Relaxed structures from a DFT study of an O vacancy in a stack of monoclinic HfO2(010) between Mo(110) electrodes

They can include metastable forms and reference structures, such as a clean host or a free molecule. Learned potentials proposed many of the starting structures, and made any amorphous part.

A periodic cell (Hf56Mo75O111, net moment 1 μB), relaxed in r2SCAN:
242
Lattice="10.59 0 0 -1.6816 10.0883 0 0.6864 0.2743 29.7696" pbc="T T T"
Mo 6.489 2.231 -0.003
Mo 1.226 3.601 0.017
Mo 6.808 7.621 0.019
Mo 1.708 8.908 0.048
Mo 9.136 2.903 0.058
Mo 1.399 6.317 0.104
Mo 9.002 0.207 0.165
Mo 6.679 5.014 0.159
Mo 4.956 0.588 2.134
Mo 2.728 5.299 2.147
Mo 3.013 7.991 2.146
Mo 7.609 1.24 2.172
Mo -0.204 1.922 2.232
Mo 2.455 2.602 2.191
Mo 5.159 3.27 2.157
Mo 7.913 3.962 2.185
Mo -0.034 4.606 2.198
Mo 5.396 5.945 2.183
Mo 8.155 6.682 2.203
Mo 0.258 7.273 2.189
Mo 5.7 8.654 2.168
Mo 8.441 9.343 2.205
Mo 0.542 10.001 2.172
Mo 8.863 0.242 4.414
Mo 0.991 0.917 4.396
Mo 3.7 1.597 4.37
Mo 6.413 2.272 4.376
Mo 9.113 2.937 4.41
Mo 1.244 3.608 4.388
Mo 3.951 4.285 4.372
Mo 6.66 4.964 4.404
Mo 9.378 5.621 4.424
Mo 1.49 6.281 4.377
Mo 4.215 6.973 4.381
Mo 6.932 7.642 4.384
Mo -0.955 8.32 4.429
Mo 1.763 8.985 4.359
Mo 4.466 9.661 4.394
Mo 2.959 7.954 6.535
Mo 4.94 0.556 6.575
Mo 7.649 1.261 6.586
Mo 10.349 1.914 6.629
Mo 2.519 2.615 6.574
Mo 5.192 3.279 6.596
Mo 7.897 3.953 6.634
Mo 0.012 4.623 6.617
Mo 2.711 5.287 6.574
Mo 5.456 5.981 6.612
Mo 0.284 7.325 6.606
Mo 5.686 8.649 6.639
Mo 8.4 9.319 6.642
Mo 0.546 10.021 6.604
Mo 8.121 6.631 6.687
Mo 1.1 0.919 8.692
Mo 6.357 2.245 8.683
Mo 9.158 2.867 8.745
Mo 4.028 7.028 8.653
Mo 1.779 8.976 8.697
Mo 8.767 0.203 8.811
Mo 3.798 1.666 8.85
Mo 1.381 3.544 8.755
Mo 3.923 4.34 8.81
Mo 9.495 5.607 8.758
Mo -0.948 8.323 8.81
Mo 4.534 9.709 8.779
Mo 6.461 5.036 8.885
Mo 1.412 6.184 8.919
Mo 7.022 7.635 8.925
O 3.479 8.563 10.279
O 6.819 3.486 10.375
O 9.427 4.215 10.385
O 0.45 9.183 10.382
O 9.044 1.484 10.536
O 6.722 6.268 10.682
O 3.571 1.454 10.852
O 1.471 6.468 10.972
Hf 5.042 7.426 11.248
Hf 0.03 2.651 11.294
Hf 5.229 2.558 11.397
Hf -0.292 7.409 11.376
Hf 2.673 4.931 11.596
Hf 7.912 4.767 11.714
Hf 2.11 9.737 11.715
Hf 7.452 9.908 11.775
O 0.266 0.842 12.281
O 5.535 0.759 12.299
O 4.431 5.871 12.325
O 9.65 5.858 12.445
O 1.349 3.548 12.633
O 6.034 8.538 12.674
O 3.979 3.476 12.824
O 8.664 8.485 12.801
O 9.278 3.411 12.867
O 6.606 3.48 12.861
O 0.739 8.479 12.852
O 3.36 8.438 12.951
O 8.137 0.846 13.235
O 2.888 0.792 13.297
O 7.151 5.887 13.286
O 1.962 5.824 13.403
Hf 0.15 4.867 13.893
Hf 5.392 4.878 13.897
Hf 4.697 9.847 13.871
Hf -0.556 9.869 13.86
Hf 2.763 2.564 14.293
Hf 8.038 2.588 14.326
Hf 7.296 7.624 14.305
Hf 2.016 7.608 14.353
O 6.289 1.522 14.949
O 0.993 1.553 14.899
O 5.432 6.649 14.924
O 0.15 6.61 14.959
O 8.7 9.027 15.344
O 1.53 3.953 15.443
O 4.177 3.974 15.365
O 9.476 3.982 15.372
O 3.409 9.039 15.423
O 6.064 9.014 15.414
O 6.811 3.985 15.476
O 0.745 9.019 15.468
O 3.648 1.571 15.86
O 8.953 1.555 15.852
O 2.827 6.599 15.928
O 8.108 6.6 15.857
Hf 0.132 2.586 16.46
Hf 5.425 2.583 16.476
Hf -0.692 7.643 16.478
Hf 4.604 7.626 16.498
Hf 2.847 4.821 16.915
Hf 8.136 4.834 16.91
Hf 2.02 9.89 16.914
Hf 7.319 9.888 16.898
O 4.637 5.856 17.548
O 9.908 5.881 17.541
O 10.761 0.842 17.552
O 5.451 0.855 17.582
O 1.424 3.441 17.957
O 6.729 3.431 17.979
O 9.372 3.448 18.029
O 0.592 8.497 17.97
O 5.885 8.502 17.954
O 8.53 8.497 18.031
O 4.078 3.448 18.054
O 3.239 8.503 18.062
O 2.802 0.84 18.446
O 8.114 0.823 18.447
O 1.979 5.872 18.454
O 7.269 5.869 18.452
Hf 0.209 4.859 19.042
Hf 5.503 4.833 19.081
Hf -0.631 9.891 19.069
Hf 4.654 9.886 19.075
Hf 2.799 2.58 19.522
Hf 8.098 2.576 19.506
Hf 1.949 7.628 19.511
Hf 7.238 7.618 19.492
O 0.17 6.603 20.131
O 5.467 6.59 20.144
O 1.064 1.517 20.229
O 6.374 1.524 20.199
O 9.517 3.987 20.523
O 8.659 9.03 20.532
O 1.573 3.994 20.614
O 4.225 3.972 20.574
O 6.879 3.971 20.636
O 0.723 9.014 20.632
O 3.374 9.012 20.561
O 6 8.996 20.632
O 3.712 1.545 21.024
O 9.061 1.534 21.038
O 2.815 6.588 21.062
O 8.104 6.612 21.053
Hf 0.156 2.691 21.624
Hf 5.46 2.588 21.682
Hf -0.708 7.637 21.651
Hf 4.576 7.6 21.691
Hf 7.237 9.858 22.041
Hf 2.881 4.845 22.129
Hf 8.137 4.853 22.121
Hf 2.009 9.874 22.096
O 9.921 5.87 22.702
O 5.445 0.843 22.769
O 4.65 5.851 22.752
O 9.395 3.42 23.132
O 1.463 3.479 23.107
O 6.757 3.452 23.147
O 0.552 8.498 23.143
O 3.194 8.49 23.233
O 5.836 8.482 23.169
O 8.509 8.623 23.168
O 4.109 3.448 23.27
O 2.793 0.808 23.604
O 8.141 0.792 23.594
O 2.03 5.88 23.694
O 7.293 5.896 23.678
Hf 5.538 4.817 24.33
Hf 0.214 4.878 24.25
Hf -0.685 9.85 24.308
Hf 4.598 9.888 24.285
Hf 8.175 2.546 24.674
Hf 2.836 2.558 24.681
Hf 1.868 7.644 24.718
Hf 7.178 7.664 24.72
O 0.995 1.609 25.075
O 0.098 6.647 25.251
O 6.435 1.485 25.369
O 5.418 6.591 25.364
O 9.52 4 25.567
O 8.53 9.05 25.658
O 6.93 3.88 25.792
O 4.305 4.018 25.841
O 0.555 9.005 25.837
O 3.235 9.05 25.762
O 1.62 3.914 25.876
O 5.878 8.98 25.891
O 9.229 1.479 26.102
O 3.87 1.633 26.177
O 2.69 6.642 26.334
O 7.991 6.681 26.313
Hf 4.439 7.661 26.831
Hf 0.323 2.555 26.881
Hf 9.736 7.679 26.904
Hf 5.674 2.536 27.017
Hf 2.96 4.837 27.217
Hf 8.278 4.83 27.184
Hf 1.559 10.133 27.262
Hf 6.976 10.058 27.259
O 1.507 1.039 27.557
O 10.042 5.819 27.626
O 7.223 1.347 27.927
O 9.343 3.263 27.918
O 4.538 5.983 28.052
O 6.626 4.099 28.298
O 8.518 9.057 28.304
O 4.974 0.39 28.355
Mo 1.711 1.287 29.617
Mo 10.063 6.011 29.626
Mo 5.044 9.999 29.561
Mo 4.588 4.485 29.657
Mo 4.994 7.294 29.713
Mo -0.272 8.581 29.693
Mo 4.333 1.889 29.752

A periodic cell (Hf56Mo75O111), relaxed in r2SCAN:
242
Lattice="10.59 0 0 -1.6816 10.0883 0 0.6864 0.2743 29.7696" pbc="T T T"
Mo 1.237 3.596 0.025
Mo 6.806 7.621 0.016
Mo 9.138 2.9 0.058
Mo 1.395 6.316 0.108
Mo 1.69 8.9 0.06
Mo 8.999 0.207 0.162
Mo 6.679 5.012 0.155
Mo 4.955 0.586 2.131
Mo 5.162 3.266 2.15
Mo 2.731 5.295 2.146
Mo 3.015 7.985 2.149
Mo 7.609 1.237 2.166
Mo -0.204 1.919 2.232
Mo 2.457 2.596 2.189
Mo 7.913 3.96 2.181
Mo -0.033 4.602 2.198
Mo 5.398 5.942 2.179
Mo 8.155 6.68 2.203
Mo 0.253 7.265 2.194
Mo 5.699 8.651 2.166
Mo 8.44 9.341 2.2
Mo 0.541 9.995 2.173
Mo 8.861 0.241 4.412
Mo 0.988 0.914 4.396
Mo 3.7 1.594 4.368
Mo 6.412 2.269 4.371
Mo 9.111 2.934 4.407
Mo 1.243 3.606 4.388
Mo 3.951 4.282 4.368
Mo 6.659 4.962 4.401
Mo 9.375 5.617 4.424
Mo 1.49 6.277 4.378
Mo 4.214 6.97 4.379
Mo 6.932 7.639 4.38
Mo -0.956 8.316 4.431
Mo 1.763 8.982 4.358
Mo 4.466 9.659 4.393
Mo 2.959 7.951 6.533
Mo 4.938 0.554 6.574
Mo 7.649 1.26 6.583
Mo 10.349 1.911 6.627
Mo 2.517 2.613 6.571
Mo 5.192 3.276 6.592
Mo 7.897 3.951 6.633
Mo 0.012 4.621 6.615
Mo 2.712 5.285 6.572
Mo 5.456 5.978 6.608
Mo 0.284 7.323 6.604
Mo 5.685 8.648 6.635
Mo 8.397 9.314 6.639
Mo 0.545 10.019 6.604
Mo 8.119 6.627 6.689
Mo 1.095 0.918 8.685
Mo 6.356 2.247 8.68
Mo 9.159 2.863 8.741
Mo 4.029 7.027 8.651
Mo 1.776 8.964 8.695
Mo 8.765 0.199 8.808
Mo 3.795 1.668 8.847
Mo 1.378 3.546 8.752
Mo 3.921 4.341 8.802
Mo 9.496 5.611 8.757
Mo -0.944 8.321 8.809
Mo 4.537 9.708 8.774
Mo 6.443 5.035 8.89
Mo 1.407 6.178 8.927
Mo 7.019 7.633 8.925
O 3.479 8.562 10.268
O 6.813 3.487 10.374
O 9.414 4.216 10.373
O 0.46 9.171 10.38
O 9.047 1.477 10.529
O 6.721 6.267 10.677
O 3.575 1.443 10.844
O 1.464 6.466 10.972
Hf 0.02 2.651 11.306
Hf 5.035 7.424 11.256
Hf 5.229 2.549 11.401
Hf -0.304 7.412 11.392
Hf 2.667 4.93 11.607
Hf 7.909 4.757 11.725
Hf 2.108 9.732 11.727
Hf 7.454 9.905 11.779
O 0.268 0.84 12.278
O 5.54 0.752 12.293
O 4.431 5.862 12.32
O 9.653 5.846 12.443
O 1.346 3.547 12.628
O 6.038 8.532 12.667
O 3.975 3.469 12.818
O 8.671 8.478 12.787
O 9.271 3.403 12.858
O 6.604 3.474 12.858
O 3.365 8.43 12.942
O 0.74 8.472 12.852
O 8.139 0.841 13.23
O 2.894 0.784 13.296
O 7.15 5.883 13.28
O 1.965 5.822 13.401
Hf 0.153 4.862 13.904
Hf 5.393 4.87 13.906
Hf 4.702 9.842 13.876
Hf -0.553 9.863 13.871
Hf 2.767 2.557 14.303
Hf 8.037 2.583 14.335
Hf 7.299 7.616 14.311
Hf 2.019 7.605 14.361
O 6.289 1.517 14.943
O 0.995 1.551 14.891
O 5.435 6.644 14.923
O 0.155 6.604 14.959
O 8.702 9.014 15.332
O 1.53 3.948 15.438
O 4.176 3.966 15.361
O 9.476 3.975 15.365
O 3.411 9.03 15.416
O 6.067 9.009 15.404
O 6.81 3.98 15.471
O 0.747 9.015 15.465
O 8.953 1.548 15.846
O 8.114 6.588 15.849
O 3.648 1.563 15.859
O 2.825 6.594 15.928
Hf 0.131 2.582 16.466
Hf 5.425 2.576 16.484
Hf -0.692 7.629 16.488
Hf 4.604 7.622 16.505
Hf 2.842 4.817 16.925
Hf 8.137 4.83 16.922
Hf 2.024 9.883 16.923
Hf 7.319 9.883 16.901
O 10.768 0.827 17.528
O 4.632 5.851 17.544
O 5.461 0.843 17.572
O 9.909 5.868 17.552
O 5.887 8.499 17.943
O 1.424 3.436 17.953
O 4.078 3.443 18.049
O 6.728 3.431 17.972
O 9.374 3.436 18.023
O 0.597 8.485 17.963
O 8.529 8.489 18.015
O 3.244 8.494 18.063
O 2.813 0.83 18.445
O 8.12 0.819 18.443
O 7.26 5.872 18.441
O 1.982 5.858 18.462
Hf 0.208 4.834 19.075
Hf 5.503 4.833 19.083
Hf -0.63 9.881 19.063
Hf 4.664 9.88 19.086
Hf 2.79 2.579 19.521
Hf 8.101 2.576 19.51
Hf 1.949 7.617 19.514
Hf 7.236 7.625 19.5
O 0.176 6.591 20.135
O 5.464 6.588 20.144
O 1.043 1.524 20.171
O 6.354 1.53 20.181
O 9.51 3.96 20.529
O 8.661 9.006 20.507
O 1.578 3.974 20.628
O 4.223 3.972 20.57
O 6.87 3.969 20.628
O 0.722 9.008 20.62
O 3.369 9.017 20.564
O 6.01 8.997 20.628
O 9.023 1.534 21.033
O 3.687 1.551 21.038
O 8.108 6.59 21.032
O 2.818 6.59 21.062
Hf -0.718 7.641 21.646
Hf 0.156 2.578 21.676
Hf 5.453 2.587 21.673
Hf 4.582 7.611 21.687
Hf 2.871 4.843 22.123
Hf 8.15 4.84 22.099
Hf 1.992 9.877 22.092
Hf 7.289 9.888 22.078
O 4.647 5.855 22.747
O 9.92 5.87 22.694
O 5.434 0.846 22.761
O 6.759 3.442 23.136
O 9.396 3.426 23.138
O 1.472 3.472 23.131
O 0.531 8.522 23.138
O 3.179 8.497 23.235
O 5.82 8.477 23.183
O 8.483 8.526 23.166
O 4.113 3.453 23.268
O 2.811 0.807 23.639
O 8.108 0.784 23.608
O 2.016 5.89 23.686
O 7.292 5.881 23.672
Hf 0.211 4.88 24.225
Hf -0.751 9.941 24.179
Hf 5.541 4.826 24.303
Hf 4.588 9.891 24.269
Hf 8.18 2.549 24.655
Hf 2.838 2.568 24.679
Hf 1.838 7.668 24.712
Hf 7.182 7.665 24.689
O 1.021 1.623 25.114
O 0.086 6.643 25.242
O 6.429 1.494 25.367
O 5.413 6.588 25.36
O 9.532 4 25.572
O 8.525 9.076 25.628
O 6.941 3.885 25.782
O 4.316 4.03 25.843
O 3.232 9.06 25.768
O 1.627 3.926 25.896
O 0.568 8.982 25.875
O 5.874 8.983 25.893
O 9.234 1.494 26.103
O 3.884 1.655 26.203
O 2.691 6.651 26.325
O 7.992 6.692 26.303
Hf 4.445 7.662 26.805
Hf 0.33 2.564 26.879
Hf 9.735 7.705 26.856
Hf 5.692 2.557 26.985
Hf 8.292 4.84 27.157
Hf 2.967 4.855 27.197
Hf 1.566 10.141 27.228
Hf 6.995 10.055 27.224
O 1.514 1.044 27.577
O 10.04 5.843 27.626
O 7.213 1.326 27.919
O 9.346 3.274 27.926
O 4.54 5.993 28.055
O 6.649 4.102 28.289
O 8.524 9.061 28.3
O 4.964 0.347 28.378
Mo 1.714 1.29 29.621
Mo 10.066 6.021 29.615
Mo 5.042 9.99 29.556
Mo 4.581 4.485 29.658
Mo 4.994 7.296 29.71
Mo -0.28 8.583 29.699
Mo 4.343 1.884 29.758
Mo 7.18 2.497 29.753

A periodic cell (Hf56Mo75O111), relaxed in HSE06:
242
Lattice="10.59 0 0 -1.6816 10.0883 0 0.6864 0.2743 29.7696" pbc="T T T"
Mo 3.647 1.615 0.016
Mo 6.475 2.226 0.008
Mo 9.129 2.87 0.075
Mo 1.242 3.574 0.073
Mo 6.806 7.63 0.051
Mo 1.675 8.89 0.113
Mo 9.003 0.205 0.193
Mo 6.679 4.999 0.179
Mo 1.369 6.326 0.161
Mo 4.953 0.575 2.15
Mo 7.599 1.229 2.176
Mo -0.208 1.908 2.25
Mo 2.458 2.575 2.209
Mo 5.157 3.255 2.161
Mo 7.913 3.954 2.18
Mo -0.037 4.584 2.212
Mo 2.726 5.287 2.169
Mo 5.396 5.929 2.187
Mo 8.152 6.676 2.22
Mo 0.244 7.244 2.218
Mo 3.018 7.972 2.164
Mo 5.701 8.643 2.184
Mo 8.432 9.337 2.216
Mo 0.538 9.98 2.189
Mo 8.861 0.227 4.42
Mo 0.991 0.903 4.396
Mo 3.698 1.583 4.374
Mo 6.417 2.26 4.373
Mo 9.106 2.918 4.409
Mo 1.243 3.594 4.396
Mo 3.947 4.268 4.368
Mo 6.657 4.948 4.399
Mo 9.372 5.596 4.425
Mo 1.493 6.261 4.381
Mo 4.216 6.958 4.38
Mo 6.932 7.627 4.376
Mo -0.954 8.308 4.441
Mo 1.761 8.969 4.357
Mo 4.467 9.646 4.399
Mo 2.959 7.934 6.524
Mo 4.946 0.539 6.564
Mo 7.648 1.245 6.579
Mo 10.351 1.895 6.621
Mo 2.522 2.599 6.567
Mo 5.198 3.256 6.586
Mo 7.903 3.932 6.622
Mo 0.017 4.607 6.6
Mo 2.715 5.273 6.561
Mo 5.462 5.96 6.591
Mo 0.288 7.311 6.59
Mo 5.685 8.632 6.625
Mo 8.403 9.307 6.631
Mo 0.551 10.012 6.607
Mo 8.124 6.605 6.678
Mo 4.021 7.022 8.624
Mo 1.132 0.883 8.681
Mo 6.342 2.244 8.662
Mo 9.174 2.845 8.711
Mo 1.386 3.519 8.714
Mo 9.51 5.59 8.724
Mo 1.789 8.935 8.69
Mo 4.526 9.684 8.74
Mo 8.768 0.185 8.768
Mo 3.812 1.661 8.83
Mo 3.926 4.346 8.767
Mo -0.923 8.287 8.759
Mo 6.432 5.017 8.87
Mo 1.404 6.158 8.902
Mo 7.02 7.616 8.869
O 3.49 8.525 10.225
O 6.803 3.493 10.347
O 9.392 4.204 10.34
O 0.417 9.198 10.319
O 9.062 1.471 10.482
O 6.736 6.25 10.624
O 3.57 1.465 10.819
O 1.454 6.465 10.937
Hf 5.081 7.401 11.193
Hf 0.012 2.663 11.274
Hf 5.22 2.567 11.376
Hf -0.295 7.412 11.356
Hf 2.666 4.946 11.585
Hf 7.909 4.755 11.707
Hf 2.1 9.76 11.703
Hf 7.431 9.923 11.763
O 5.512 0.775 12.287
O 0.232 0.865 12.279
O 4.421 5.892 12.309
O 9.643 5.863 12.416
O 1.33 3.57 12.603
O 6.01 8.542 12.644
O 9.258 3.423 12.842
O 3.965 3.493 12.804
O 6.594 3.491 12.841
O 0.718 8.492 12.816
O 8.641 8.509 12.779
O 3.315 8.485 12.948
O 8.112 0.854 13.207
O 7.129 5.902 13.245
O 2.866 0.8 13.265
O 1.941 5.843 13.371
Hf 0.148 4.875 13.885
Hf 5.387 4.886 13.889
Hf -0.569 9.877 13.852
Hf 4.683 9.852 13.86
Hf 2.761 2.565 14.291
Hf 8.028 2.589 14.325
Hf 2.002 7.62 14.347
Hf 7.286 7.625 14.298
O 6.292 1.524 14.942
O 1.001 1.556 14.892
O 5.442 6.646 14.926
O 0.151 6.612 14.951
O 8.695 9.018 15.327
O 1.528 3.952 15.423
O 4.175 3.97 15.352
O 9.475 3.978 15.355
O 3.407 9.033 15.419
O 6.06 9.013 15.392
O 6.809 3.981 15.461
O 0.741 9.019 15.451
O 3.654 1.568 15.84
O 8.958 1.554 15.829
O 8.117 6.594 15.829
O 2.831 6.599 15.902
Hf 0.125 2.589 16.459
Hf 5.419 2.584 16.478
Hf -0.701 7.637 16.48
Hf 4.596 7.629 16.499
Hf 2.84 4.831 16.917
Hf 8.134 4.842 16.914
Hf 2.02 9.893 16.916
Hf 7.313 9.894 16.894
O 10.75 0.84 17.535
O 5.443 0.856 17.578
O 4.612 5.865 17.554
O 9.892 5.882 17.556
O 1.418 3.454 17.947
O 5.88 8.514 17.941
O 6.721 3.447 17.968
O 4.071 3.459 18.046
O 9.367 3.453 18.019
O 0.59 8.502 17.958
O 8.522 8.506 18.012
O 3.236 8.51 18.063
O 2.798 0.842 18.435
O 8.104 0.831 18.433
O 1.965 5.872 18.448
O 7.244 5.884 18.428
Hf 0.207 4.846 19.073
Hf 5.501 4.843 19.082
Hf -0.632 9.893 19.062
Hf 4.662 9.89 19.085
Hf 2.789 2.584 19.522
Hf 8.099 2.581 19.509
Hf 1.947 7.623 19.517
Hf 7.235 7.629 19.502
O 0.188 6.594 20.148
O 1.054 1.53 20.18
O 6.365 1.533 20.192
O 5.478 6.592 20.158
O 9.515 3.96 20.532
O 8.665 9.006 20.511
O 1.582 3.974 20.633
O 4.227 3.97 20.576
O 6.874 3.969 20.631
O 0.726 9.008 20.626
O 3.374 9.016 20.57
O 6.013 8.999 20.632
O 9.034 1.539 21.029
O 3.701 1.554 21.033
O 8.125 6.593 21.025
O 2.833 6.591 21.057
Hf 0.158 2.585 21.682
Hf 5.455 2.589 21.681
Hf -0.716 7.646 21.655
Hf 4.584 7.617 21.695
Hf 8.153 4.848 22.104
Hf 2.875 4.852 22.132
Hf 1.997 9.885 22.1
Hf 7.293 9.896 22.083
O 9.911 5.882 22.717
O 5.428 0.856 22.782
O 4.638 5.865 22.766
O 9.398 3.44 23.145
O 1.472 3.483 23.145
O 6.762 3.454 23.145
O 0.534 8.531 23.153
O 3.181 8.511 23.243
O 5.823 8.49 23.197
O 8.485 8.541 23.174
O 4.113 3.466 23.281
O 2.802 0.818 23.638
O 8.109 0.792 23.613
O 2.007 5.9 23.685
O 7.283 5.893 23.668
Hf 0.217 4.888 24.238
Hf -0.742 9.945 24.193
Hf 5.55 4.833 24.311
Hf 4.598 9.9 24.285
Hf 8.194 2.549 24.67
Hf 2.845 2.566 24.697
Hf 1.853 7.671 24.731
Hf 7.193 7.669 24.707
O 1.042 1.617 25.146
O 0.112 6.643 25.276
O 6.457 1.498 25.393
O 5.438 6.587 25.384
O 9.551 3.991 25.588
O 8.549 9.061 25.645
O 6.957 3.89 25.791
O 3.263 9.039 25.781
O 1.649 3.913 25.925
O 4.332 4.025 25.866
O 0.592 8.985 25.902
O 5.892 8.981 25.918
O 9.24 1.49 26.135
O 3.911 1.641 26.212
O 2.728 6.634 26.324
O 8.022 6.683 26.299
Hf 4.465 7.647 26.828
Hf 0.345 2.553 26.909
Hf 9.745 7.703 26.872
Hf 5.707 2.578 27
Hf 8.31 4.837 27.177
Hf 2.981 4.851 27.229
Hf 6.976 10.07 27.269
Hf 1.574 10.155 27.263
O 1.525 1.036 27.613
O 10.039 5.848 27.661
O 7.184 1.311 27.962
O 9.376 3.286 27.951
O 4.541 5.984 28.096
O 6.689 4.085 28.304
O 8.51 9.09 28.351
O 4.953 0.305 28.452
Mo 1.718 1.292 29.648
Mo 10.052 6.04 29.632
Mo 5.014 9.987 29.594
Mo 4.551 4.491 29.708
Mo -0.309 8.563 29.718
Mo 4.995 7.292 29.753
